Relaxed structures: Pnma LaCrO3(110) on P42/mnm TiO2(101)

1 cell of LaCrO3(110) on 2 of TiO2(101), with [001] along [10-1]; the film is strained by −1.0% and −3.2% in the plane and +1.6% along its normal. The learned potential PET-MAD placed the film on the substrate, for up to three pairs of terminations. DFT then relaxed up to 6 Å on each side of the interface, with the rest of the substrate held and the rest of the film rigid, and the same atoms of each slab alone.

The interface (18 Cr, 18 La, 118 O and 32 Ti atoms), relaxed in r2SCAN+rVV10:
186
Lattice="0 5.4581 0 -9.175 0 0 0 0 53.76" pbc="T T F"
O -8.214 1.795 6.644
O -3.626 1.795 6.644
O -7.845 4.523 6.645
O -3.257 4.523 6.645
Ti -8.947 0.342 7.449
Ti -4.359 0.342 7.449
Ti -7.109 3.07 7.449
Ti -2.522 3.07 7.449
O -5.978 1.435 8.089
O -1.391 1.435 8.089
O -5.492 4.165 8.09
O -0.904 4.165 8.09
O -8.252 0.213 9.121
O -3.664 0.213 9.121
O -7.805 2.943 9.122
O -3.218 2.943 9.122
Ti -6.774 1.361 9.801
Ti -2.187 1.361 9.801
Ti -4.694 4.089 9.799
Ti -0.107 4.089 9.799
O -5.501 2.569 10.591
O -0.913 2.569 10.591
O -5.969 5.298 10.591
O -1.381 5.298 10.591
O -7.771 1.347 11.559
O -3.183 1.347 11.559
O -8.284 4.076 11.561
O -3.697 4.076 11.561
Ti -4.588 2.554 12.327
Ti 0 2.554 12.327
Ti -6.881 5.283 12.327
Ti -2.294 5.283 12.327
O -5.485 0.998 13.084
O -0.898 0.998 13.084
O -5.983 3.727 13.084
O -1.396 3.727 13.084
O -8.277 2.507 14.057
O -3.689 2.507 14.057
O -7.779 5.237 14.057
O -3.192 5.237 14.057
Ti -4.588 0.952 14.813
Ti 0 0.952 14.813
Ti -6.881 3.681 14.813
Ti -2.294 3.681 14.813
O -5.983 2.125 15.569
O -1.396 2.125 15.569
O -5.485 4.854 15.569
O -0.898 4.854 15.569
O -8.277 0.905 16.542
O -3.689 0.905 16.542
O -7.779 3.634 16.542
O -3.192 3.634 16.542
Ti -6.881 2.078 17.299
Ti -2.294 2.078 17.299
Ti -4.588 4.807 17.299
Ti 0 4.807 17.299
O -5.983 0.522 18.055
O -1.396 0.522 18.055
O -5.485 3.251 18.055
O -0.898 3.251 18.055
O -7.779 2.032 19.028
O -3.192 2.032 19.028
O -8.277 4.761 19.028
O -3.689 4.761 19.028
Ti -6.881 0.476 19.784
Ti -2.294 0.476 19.784
Ti -4.588 3.205 19.784
Ti 0 3.205 19.784
O -5.463 1.627 20.508
O -5.983 4.356 20.529
O -1.421 4.367 20.482
O -0.876 1.643 20.582
O -3.177 0.445 21.523
O -7.701 0.479 21.527
O -3.685 3.147 21.528
O -8.275 3.188 21.488
Ti -4.687 1.45 22.242
Ti -9.127 1.661 22.235
Ti -2.339 4.295 22.234
Ti -6.804 4.328 22.295
O -0.765 5.453 22.791
O -5.997 2.716 22.952
O -1.314 2.841 23.049
O -5.492 5.441 23.017
O -7.732 4.115 24.046
O -3.003 4.415 24.018
O -3.905 1.58 24.059
O -8.177 1.384 24.22
Ti -9.134 5.309 24.461
Ti -2.507 2.572 24.612
Ti -6.508 2.721 24.839
O -1.429 1.172 24.92
Ti -4.308 5.404 25.171
O -5.177 3.811 25.388
O -5.828 1.12 25.797
O -0.235 4.834 26.289
O -2.4 3.005 26.445
O -3.264 0.187 26.603
O -7.353 3.033 26.556
La -0.237 1.922 26.7
Cr -6.287 1.749 27.53
Cr -1.881 4.546 27.491
O -5.416 0.417 28.577
O -7.825 1.417 28.631
O -0.718 3.328 28.575
La -7.727 4.465 28.617
O -1.229 0.565 28.66
La -3.348 1.769 28.659
O -5.725 3.053 28.803
O -3.14 4.128 28.864
Cr -0.216 1.835 29.802
Cr -4.775 4.496 29.762
O -8.393 3.226 30.662
O -3.827 0.407 30.778
La -6.32 1.753 30.876
O -1.733 2.141 30.909
La -1.709 4.54 30.896
O -6.32 4.823 30.926
O -8.784 0.495 31.101
O -4.264 3.12 31.07
Cr -7.864 4.476 32.049
Cr -3.262 1.774 32.051
O -6.98 2.96 32.88
O -2.277 0.444 33.068
O -0.247 4.128 33.132
La -4.838 4.459 33.092
O -4.799 1.397 33.195
La -0.167 1.73 33.261
O -2.746 3.161 33.3
O -7.23 0.227 33.488
Cr -6.33 1.756 34.313
Cr -1.741 4.485 34.313
O -5.427 3.286 35.138
O -0.735 0.35 35.326
La -3.32 1.784 35.366
O -7.86 2.114 35.432
La -7.82 4.511 35.534
O -3.236 4.842 35.496
O -1.208 3.067 35.555
O -5.68 0.553 35.745
Cr -0.215 1.756 36.583
Cr -4.802 4.486 36.584
O -3.924 2.96 37.42
O -8.396 0.444 37.608
La -1.782 4.459 37.632
O -1.743 1.397 37.735
O -6.365 4.128 37.672
La -6.286 1.73 37.801
O -8.865 3.161 37.84
O -4.174 0.227 38.028
Cr -3.274 1.756 38.853
Cr -7.86 4.485 38.853
O -2.37 3.286 39.678
O -6.854 0.35 39.866
La -0.264 1.784 39.906
O -4.804 2.114 39.972
O -0.18 4.842 40.036
O -7.327 3.067 40.095
La -4.764 4.511 40.074
O -2.624 0.553 40.285
Cr -6.334 1.756 41.123
Cr -1.746 4.486 41.124
O -0.938 2.902 41.916
O -5.356 0.385 42.116
La -7.851 4.485 42.138
O -7.858 1.407 42.251
La -3.291 1.763 42.296
O -3.294 4.162 42.284
O -5.747 3.123 42.405
O -1.085 0.207 42.578
Cr -0.221 1.756 43.349
Cr -4.842 4.5 43.515
O -8.581 3.336 44.046
O -3.841 0.434 44.426
La -6.422 1.807 44.48
O -1.708 2.127 44.55
O -6.444 4.875 44.493
La -1.743 4.548 44.581
O -4.243 3.119 44.738
O -8.711 0.631 44.904
Cr -3.307 1.808 45.572
Cr -7.939 4.31 45.553
O -7.261 2.748 46.395
O -0.419 4.225 46.538
La -0.312 1.862 46.784
O -2.534 1.509 47.118

The strained slab of Pnma LaCrO3(110) alone (18 Cr, 18 La and 54 O atoms), relaxed in r2SCAN+rVV10:
90
Lattice="0 5.4581 0 -9.175 0 0 0 0 34.56" pbc="T T F"
O -7.054 2.04 6.68
La -0.128 1.635 7.056
O -9.103 4.798 7.317
O -2.287 0.765 7.501
Cr -6.267 1.747 8.204
Cr -1.597 4.635 8.314
O -0.84 2.881 8.971
O -5.36 0.395 9.194
O -7.815 1.429 9.228
La -7.746 4.446 9.265
La -3.174 1.717 9.414
O -5.65 3.041 9.444
O -3.119 4.139 9.394
O -0.918 0.133 9.757
Cr -4.717 4.476 10.389
Cr -0.142 1.766 10.462
O -8.451 3.319 11.256
O -3.79 0.38 11.462
La -6.263 1.744 11.537
O -1.683 2.077 11.578
O -6.255 4.802 11.597
O -4.181 3.119 11.739
La -1.686 4.471 11.7
O -8.609 0.615 11.893
Cr -3.219 1.748 12.729
Cr -7.806 4.483 12.716
O -6.93 2.944 13.563
O -2.227 0.427 13.751
O -0.197 4.112 13.815
La -4.788 4.443 13.774
O -4.749 1.381 13.878
La -0.117 1.714 13.943
O -2.696 3.144 13.983
O -7.181 0.21 14.171
Cr -6.28 1.74 14.995
Cr -1.691 4.469 14.996
O -5.377 3.27 15.821
O -0.685 0.334 16.009
La -3.271 1.767 16.049
O -7.81 2.098 16.115
O -1.158 3.051 16.238
La -7.77 4.495 16.217
O -3.186 4.826 16.178
O -5.63 0.537 16.428
Cr -0.166 1.74 17.266
Cr -4.752 4.47 17.267
O -3.874 2.944 18.103
O -8.346 0.427 18.291
La -1.732 4.443 18.314
O -1.693 1.381 18.418
O -6.316 4.112 18.355
La -6.236 1.714 18.483
O -8.815 3.144 18.523
O -4.125 0.21 18.711
Cr -3.224 1.74 19.535
Cr -7.81 4.469 19.536
O -2.321 3.27 20.361
O -6.804 0.334 20.549
La -0.215 1.767 20.589
O -4.754 2.098 20.655
O -0.13 4.826 20.718
O -7.277 3.051 20.778
La -4.714 4.495 20.757
O -2.574 0.537 20.968
Cr -6.285 1.74 21.806
Cr -1.696 4.47 21.807
O -0.889 2.886 22.599
O -5.306 0.369 22.798
La -7.801 4.469 22.821
O -7.808 1.391 22.934
La -3.241 1.747 22.979
O -3.244 4.146 22.967
O -5.697 3.107 23.088
O -1.035 0.191 23.261
Cr -0.172 1.74 24.031
Cr -4.792 4.484 24.198
O -8.531 3.32 24.729
O -3.791 0.417 25.108
La -6.373 1.79 25.163
O -1.659 2.111 25.233
O -6.394 4.859 25.175
La -1.693 4.532 25.264
O -4.193 3.102 25.421
O -8.661 0.615 25.587
Cr -7.889 4.293 26.235
Cr -3.258 1.791 26.254
O -7.211 2.731 27.078
O -0.37 4.209 27.221
La -0.263 1.845 27.466
O -2.484 1.492 27.8

The interface (18 Cr, 18 La, 118 O and 32 Ti atoms), relaxed in r2SCAN+rVV10:
186
Lattice="0 5.4581 0 -9.175 0 0 0 0 53.76" pbc="T T F"
O -8.214 1.795 6.815
O -3.626 1.795 6.815
O -7.845 4.523 6.816
O -3.257 4.523 6.816
Ti -8.947 0.342 7.62
Ti -4.359 0.342 7.62
Ti -7.109 3.07 7.62
Ti -2.522 3.07 7.62
O -5.978 1.435 8.26
O -1.391 1.435 8.26
O -5.492 4.165 8.261
O -0.904 4.165 8.261
O -8.252 0.213 9.293
O -3.664 0.213 9.293
O -7.805 2.943 9.293
O -3.218 2.943 9.293
Ti -6.774 1.361 9.973
Ti -2.187 1.361 9.973
Ti -4.694 4.089 9.971
Ti -0.107 4.089 9.971
O -5.501 2.569 10.762
O -0.913 2.569 10.762
O -5.969 5.298 10.762
O -1.381 5.298 10.762
O -7.771 1.347 11.73
O -3.183 1.347 11.73
O -8.284 4.076 11.732
O -3.697 4.076 11.732
Ti -4.588 2.554 12.499
Ti 0 2.554 12.499
Ti -6.881 5.283 12.499
Ti -2.294 5.283 12.499
O -5.485 0.998 13.255
O -0.898 0.998 13.255
O -5.983 3.727 13.255
O -1.396 3.727 13.255
O -8.277 2.507 14.228
O -3.689 2.507 14.228
O -7.779 5.237 14.228
O -3.192 5.237 14.228
Ti -4.588 0.952 14.984
Ti 0 0.952 14.984
Ti -6.881 3.681 14.984
Ti -2.294 3.681 14.984
O -5.983 2.125 15.741
O -1.396 2.125 15.741
O -5.485 4.854 15.741
O -0.898 4.854 15.741
O -8.277 0.905 16.714
O -3.689 0.905 16.714
O -7.779 3.634 16.714
O -3.192 3.634 16.714
Ti -6.881 2.078 17.47
Ti -2.294 2.078 17.47
Ti -4.588 4.807 17.47
Ti 0 4.807 17.47
O -5.983 0.522 18.226
O -1.396 0.522 18.226
O -5.485 3.251 18.226
O -0.898 3.251 18.226
O -7.779 2.032 19.199
O -3.192 2.032 19.199
O -8.277 4.761 19.199
O -3.689 4.761 19.199
Ti -6.881 0.476 19.956
Ti -2.294 0.476 19.956
Ti -4.588 3.205 19.956
Ti 0 3.205 19.956
O -6 4.359 20.648
O -5.449 1.627 20.685
O -0.908 1.627 20.71
O -1.426 4.358 20.704
O -3.157 0.429 21.726
O -7.779 0.457 21.651
O -8.376 3.218 21.663
O -3.728 3.168 21.779
Ti -6.897 4.238 22.291
Ti -0.068 1.453 22.422
Ti -2.263 4.337 22.389
Ti -4.672 1.629 22.572
O -6.234 2.64 22.986
O -5.433 5.37 23.088
O -0.889 0.064 23.22
O -1.382 2.751 23.216
O -7.705 4.62 24.071
O -8.333 1.694 24.242
O -2.935 4.281 24.307
O -3.97 1.433 24.388
Ti -4.511 5.053 24.718
Ti -7.303 3.103 24.914
O -5.478 3.487 25.01
Ti -1.734 2.935 25.058
Ti -8.919 0.213 25.312
O -0.318 3.88 25.625
O -1.254 1.267 25.979
O -7.711 0.393 26.626
O -4.8 5.274 26.612
O -2.728 3.243 26.738
La -4.835 2.126 26.777
O -7.129 3.083 26.787
Cr -1.753 1.918 27.75
Cr -6.475 4.731 27.707
O -0.899 0.497 28.657
O -3.306 1.604 28.782
La -8.009 1.95 28.789
O -5.307 3.532 28.774
O -5.923 0.778 28.858
La -3.165 4.653 28.853
O -7.788 4.337 29.037
O -1.157 3.157 29.085
Cr -4.851 2.001 29.962
Cr -0.245 4.701 29.968
O -8.546 0.739 30.865
O -3.815 3.279 30.971
La -6.398 4.728 31.015
O -6.346 2.324 31.136
O -1.808 5.028 31.081
O -4.305 0.566 31.172
La -1.738 1.96 31.192
O -8.822 3.462 31.392
Cr -7.91 1.96 32.247
Cr -3.322 4.685 32.227
O -7.031 0.43 33.075
O -0.298 1.598 33.327
La -4.889 1.929 33.286
O -2.328 3.372 33.263
O -4.851 4.325 33.389
O -2.797 0.631 33.495
La -0.218 4.658 33.455
O -7.282 3.155 33.682
Cr -1.792 1.956 34.508
Cr -6.381 4.684 34.507
O -5.478 0.756 35.332
O -0.786 3.279 35.52
La -3.372 4.712 35.56
O -7.911 5.042 35.626
O -1.259 0.537 35.75
La -7.871 1.981 35.729
O -3.287 2.312 35.69
O -5.731 3.481 35.939
Cr -4.853 1.956 36.778
Cr -0.267 4.685 36.777
O -3.975 0.43 37.615
La -1.833 1.929 37.826
O -8.447 3.372 37.802
O -6.417 1.598 37.867
O -1.794 4.325 37.929
O -8.916 0.631 38.035
La -6.337 4.658 37.995
O -4.226 3.155 38.222
Cr -7.911 1.956 39.048
Cr -3.325 4.684 39.047
O -2.422 0.756 39.872
O -6.905 3.279 40.06
La -0.316 4.712 40.1
O -0.231 2.312 40.23
O -4.855 5.042 40.166
O -7.378 0.537 40.29
La -4.815 1.981 40.269
O -2.675 3.481 40.479
Cr -1.797 1.956 41.318
Cr -6.386 4.685 41.317
O -0.889 0.431 42.174
La -7.957 1.928 42.319
O -5.338 3.376 42.282
O -3.325 1.597 42.42
O -5.885 0.673 42.548
La -3.288 4.655 42.543
O -7.866 4.311 42.57
O -1.112 3.167 42.718
Cr -4.856 2.005 43.554
Cr -0.27 4.636 43.655
O -8.568 0.723 44.432
O -1.892 4.976 44.617
O -4.445 0.527 44.732
La -1.764 1.942 44.749
O -6.369 2.486 44.676
O -3.78 3.195 44.669
La -6.475 4.829 44.794
O -8.925 3.388 45.257
Cr -7.884 1.965 45.672
Cr -3.327 4.93 45.869
O -2.745 1.09 46.735
O -6.96 0.954 46.817
La -4.823 2.015 46.852
O -4.678 4.292 46.945

The strained slab of Pnma LaCrO3(110) alone (18 Cr, 18 La and 54 O atoms), relaxed in r2SCAN+rVV10:
90
Lattice="0 5.4581 0 -9.175 0 0 0 0 33.6" pbc="T T F"
La -4.877 1.954 6.681
O -4.912 5.12 6.657
O -2.768 3.047 6.776
O -6.913 2.903 6.875
Cr -6.318 4.52 7.762
Cr -1.799 2.007 7.873
O -0.798 0.498 8.532
O -3.305 1.497 8.817
O -5.242 3.451 8.842
La -3.171 4.594 8.76
O -5.897 0.724 8.875
La -7.934 1.988 8.87
O -7.782 4.345 9.038
O -1.1 3.153 9.136
Cr -4.827 1.943 9.998
Cr -0.232 4.731 9.966
O -8.553 0.748 10.899
O -3.797 3.245 11.012
La -6.392 4.725 11.047
O -1.821 5.052 11.045
O -6.353 2.316 11.131
O -4.328 0.551 11.245
La -1.726 1.965 11.255
O -8.812 3.485 11.425
Cr -3.306 4.684 12.238
Cr -7.894 1.968 12.275
O -7.008 0.438 13.102
La -4.866 1.937 13.313
O -2.305 3.38 13.29
O -0.275 1.606 13.354
O -4.827 4.333 13.416
O -2.774 0.638 13.522
La -0.195 4.666 13.482
O -7.258 3.163 13.709
Cr -1.769 1.963 14.535
Cr -6.358 4.692 14.534
O -5.455 0.764 15.359
O -0.763 3.286 15.547
La -3.348 4.72 15.587
O -3.264 2.32 15.717
O -7.888 5.05 15.653
O -1.236 0.545 15.777
La -7.848 1.989 15.756
O -5.708 3.489 15.966
Cr -4.83 1.964 16.805
Cr -0.243 4.692 16.804
O -3.952 0.438 17.642
O -8.424 3.38 17.829
O -6.394 1.606 17.894
La -1.81 1.937 17.853
O -1.771 4.333 17.956
La -6.314 4.666 18.022
O -8.893 0.638 18.062
O -4.202 3.163 18.249
Cr -7.888 1.963 19.075
Cr -3.302 4.692 19.074
O -2.399 0.764 19.899
O -6.882 3.286 20.087
La -0.292 4.72 20.127
O -4.832 5.05 20.193
O -7.355 0.545 20.317
La -4.792 1.989 20.296
O -0.208 2.32 20.257
O -2.652 3.489 20.506
Cr -1.774 1.964 21.345
Cr -6.362 4.692 21.344
O -0.865 0.439 22.201
La -7.934 1.936 22.346
O -5.315 3.383 22.309
O -3.302 1.605 22.447
O -5.862 0.681 22.576
O -7.843 4.319 22.597
La -3.265 4.663 22.57
O -1.088 3.175 22.745
Cr -4.833 2.013 23.581
Cr -0.246 4.643 23.682
O -8.545 0.731 24.459
O -1.869 4.984 24.644
O -6.346 2.493 24.703
O -3.756 3.202 24.696
O -4.422 0.535 24.759
La -1.741 1.95 24.776
La -6.452 4.837 24.821
O -8.902 3.396 25.284
Cr -7.861 1.972 25.699
Cr -3.304 4.938 25.896
O -6.936 0.962 26.844
O -2.721 1.098 26.762
La -4.799 2.023 26.879
O -4.654 4.3 26.972

The interface (18 Cr, 18 La, 118 O and 32 Ti atoms), relaxed in r2SCAN+rVV10:
186
Lattice="0 5.4581 0 -9.175 0 0 0 0 53.76" pbc="T T F"
O -8.214 1.795 6.795
O -3.626 1.795 6.795
O -7.845 4.523 6.796
O -3.257 4.523 6.796
Ti -8.947 0.342 7.6
Ti -4.359 0.342 7.6
Ti -7.109 3.07 7.6
Ti -2.522 3.07 7.6
O -5.978 1.435 8.24
O -1.391 1.435 8.24
O -5.492 4.165 8.241
O -0.904 4.165 8.241
O -8.252 0.213 9.272
O -3.664 0.213 9.272
O -7.805 2.943 9.273
O -3.218 2.943 9.273
Ti -6.774 1.361 9.953
Ti -2.187 1.361 9.953
Ti -4.694 4.089 9.95
Ti -0.107 4.089 9.95
O -5.501 2.569 10.741
O -0.913 2.569 10.741
O -5.969 5.298 10.742
O -1.381 5.298 10.742
O -7.771 1.347 11.71
O -3.183 1.347 11.71
O -8.284 4.076 11.712
O -3.697 4.076 11.712
Ti -4.588 2.554 12.478
Ti 0 2.554 12.478
Ti -6.881 5.283 12.478
Ti -2.294 5.283 12.478
O -5.485 0.998 13.234
O -0.898 0.998 13.234
O -5.983 3.727 13.234
O -1.396 3.727 13.234
O -8.277 2.507 14.208
O -3.689 2.507 14.208
O -7.779 5.237 14.208
O -3.192 5.237 14.208
Ti -4.588 0.952 14.964
Ti 0 0.952 14.964
Ti -6.881 3.681 14.964
Ti -2.294 3.681 14.964
O -5.983 2.125 15.72
O -1.396 2.125 15.72
O -5.485 4.854 15.72
O -0.898 4.854 15.72
O -8.277 0.905 16.693
O -3.689 0.905 16.693
O -7.779 3.634 16.693
O -3.192 3.634 16.693
Ti -6.881 2.078 17.45
Ti -2.294 2.078 17.45
Ti -4.588 4.807 17.45
Ti 0 4.807 17.45
O -5.983 0.522 18.206
O -1.396 0.522 18.206
O -5.485 3.251 18.206
O -0.898 3.251 18.206
O -7.779 2.032 19.179
O -3.192 2.032 19.179
O -8.277 4.761 19.179
O -3.689 4.761 19.179
Ti -6.881 0.476 19.935
Ti -2.294 0.476 19.935
Ti -4.588 3.205 19.935
Ti 0 3.205 19.935
O -1.415 4.357 20.631
O -5.492 1.626 20.691
O -0.86 1.624 20.662
O -6.013 4.357 20.68
O -3.188 0.46 21.633
O -3.788 3.219 21.645
O -7.745 0.428 21.701
O -8.315 3.166 21.756
Ti -2.309 4.236 22.28
Ti -4.649 1.453 22.399
Ti -6.851 4.346 22.365
Ti -0.093 1.637 22.548
O -1.638 2.641 22.961
O -0.844 5.369 23.067
O -5.481 0.068 23.192
O -5.965 2.754 23.19
O -3.123 4.635 24.057
O -3.749 1.708 24.236
O -7.529 4.271 24.279
O -8.563 1.434 24.37
Ti -9.097 5.055 24.693
Ti -2.753 3.126 24.94
Ti -6.311 2.93 25.023
O -0.926 3.504 25.007
Ti -4.314 0.226 25.312
O -4.894 3.881 25.609
O -5.844 1.261 25.965
O -3.108 0.407 26.621
O -0.185 5.282 26.596
La -0.242 2.134 26.747
O -7.314 3.251 26.692
O -2.559 3.096 26.809
Cr -6.29 1.985 27.721
Cr -1.869 4.75 27.706
O -5.395 0.657 28.743
O -0.705 3.525 28.709
O -7.837 1.653 28.776
La -7.752 4.699 28.759
O -1.248 0.769 28.885
La -3.33 2.007 28.889
O -5.744 3.294 28.983
O -3.142 4.388 29.062
Cr -4.79 4.735 29.948
Cr -0.223 2.068 29.958
O -8.411 3.476 30.826
O -3.849 0.624 30.997
La -6.342 1.997 31.055
O -1.75 2.384 31.071
La -1.712 4.789 31.092
O -6.335 5.069 31.1
O -4.285 3.349 31.245
O -8.79 0.75 31.29
Cr -3.275 2.016 32.233
Cr -7.873 4.721 32.22
O -6.988 3.207 33.059
O -2.284 0.69 33.248
O -0.254 4.375 33.312
La -4.845 4.706 33.271
O -4.807 1.644 33.374
La -0.175 1.977 33.44
O -2.754 3.407 33.48
O -7.238 0.474 33.667
Cr -6.338 2.003 34.492
Cr -1.749 4.732 34.493
O -5.434 3.533 35.317
O -0.743 0.597 35.505
La -3.328 2.03 35.545
O -7.867 2.361 35.611
O -1.216 3.314 35.735
La -7.828 4.758 35.713
O -3.244 5.089 35.675
O -5.688 0.8 35.924
Cr -0.223 2.003 36.762
Cr -4.809 4.733 36.763
O -3.932 3.207 37.599
O -8.403 0.69 37.788
La -1.789 4.706 37.811
O -1.751 1.644 37.914
O -6.373 4.375 37.852
La -6.294 1.977 37.98
O -8.873 3.407 38.02
O -4.182 0.474 38.207
Cr -3.282 2.003 39.032
Cr -7.868 4.732 39.032
O -2.378 3.533 39.857
O -6.862 0.597 40.045
La -0.272 2.03 40.085
O -4.811 2.361 40.151
O -0.188 5.089 40.215
O -7.335 3.314 40.275
La -4.772 4.758 40.254
O -2.631 0.8 40.464
Cr -6.342 2.003 41.302
Cr -1.754 4.733 41.303
O -0.812 3.255 42.118
O -5.361 0.632 42.294
O -7.857 1.633 42.439
La -3.277 1.986 42.429
La -7.892 4.701 42.427
O -3.288 4.369 42.481
O -5.732 3.369 42.57
O -1.193 0.537 42.706
Cr -0.241 2.047 43.517
Cr -4.811 4.712 43.667
O -3.877 0.7 44.508
O -8.421 3.345 44.55
La -6.373 2.028 44.61
O -1.793 2.549 44.608
O -6.455 5.031 44.582
O -8.964 0.701 44.843
La -1.761 4.896 44.856
O -4.35 3.371 45.147
Cr -3.259 2.016 45.686
Cr -7.793 5.069 45.884
O -7.189 1.248 46.704
O -2.266 1.102 46.859
La -0.116 2.122 46.862
O -9.106 4.394 46.967

The strained slab of Pnma LaCrO3(110) alone (18 Cr, 18 La and 54 O atoms), relaxed in r2SCAN+rVV10:
90
Lattice="0 5.4581 0 -9.175 0 0 0 0 33.6" pbc="T T F"
La -0.304 1.98 6.642
O -7.36 3.02 6.717
O -0.312 5.145 6.653
O -2.355 2.913 6.888
Cr -6.341 2.048 7.835
Cr -1.722 4.529 7.774
O -5.293 0.624 8.617
O -0.618 3.383 8.723
La -7.774 4.624 8.675
O -7.81 1.535 8.849
O -1.208 0.674 8.957
La -3.268 2.022 8.961
O -5.682 3.272 9.032
O -3.131 4.375 9.072
Cr -0.186 2.002 10.008
Cr -4.767 4.751 9.959
O -8.39 3.469 10.846
O -3.842 0.637 11.026
La -6.325 1.997 11.122
O -1.735 2.381 11.093
La -1.698 4.786 11.145
O -6.321 5.088 11.106
O -4.267 3.374 11.297
O -8.785 0.752 11.383
Cr -7.85 4.721 12.243
Cr -3.254 2.023 12.27
O -6.963 3.212 13.098
O -2.26 0.695 13.286
O -0.23 4.38 13.35
La -4.821 4.711 13.309
O -4.782 1.649 13.412
La -0.15 1.982 13.478
O -2.729 3.412 13.518
O -7.213 0.479 13.705
Cr -6.313 2.008 14.53
Cr -1.724 4.737 14.531
O -5.41 3.538 15.355
O -0.718 0.602 15.543
La -3.304 2.035 15.583
O -7.843 2.366 15.649
O -3.219 5.094 15.713
O -1.191 3.319 15.773
La -7.803 4.763 15.752
O -5.663 0.805 15.962
Cr -0.199 2.008 16.8
Cr -4.785 4.738 16.801
O -3.907 3.212 17.638
O -8.379 0.695 17.826
La -1.765 4.711 17.849
O -6.349 4.38 17.89
O -1.726 1.649 17.953
La -6.269 1.982 18.018
O -8.848 3.412 18.058
O -4.157 0.479 18.245
Cr -3.257 2.008 19.07
Cr -7.843 4.737 19.071
O -2.354 3.538 19.895
O -6.837 0.602 20.083
La -0.247 2.035 20.123
O -4.787 2.366 20.189
O -7.31 3.319 20.313
La -4.747 4.763 20.292
O -0.163 5.094 20.253
O -2.607 0.805 20.502
Cr -6.317 2.008 21.34
Cr -1.729 4.738 21.341
O -0.788 3.26 22.156
O -5.337 0.637 22.332
O -7.833 1.638 22.478
La -3.252 1.991 22.467
O -3.263 4.374 22.52
La -7.868 4.706 22.465
O -5.707 3.374 22.608
O -1.168 0.542 22.744
Cr -0.216 2.052 23.555
Cr -4.786 4.717 23.705
O -3.853 0.705 24.546
La -6.348 2.033 24.648
O -1.769 2.554 24.647
O -8.396 3.35 24.588
O -6.431 5.036 24.62
O -8.939 0.706 24.882
La -1.736 4.901 24.894
O -4.325 3.376 25.186
Cr -3.235 2.021 25.724
Cr -7.768 5.074 25.922
O -7.164 1.253 26.742
O -2.241 1.107 26.898
La -0.091 2.127 26.9
O -9.081 4.399 27.005
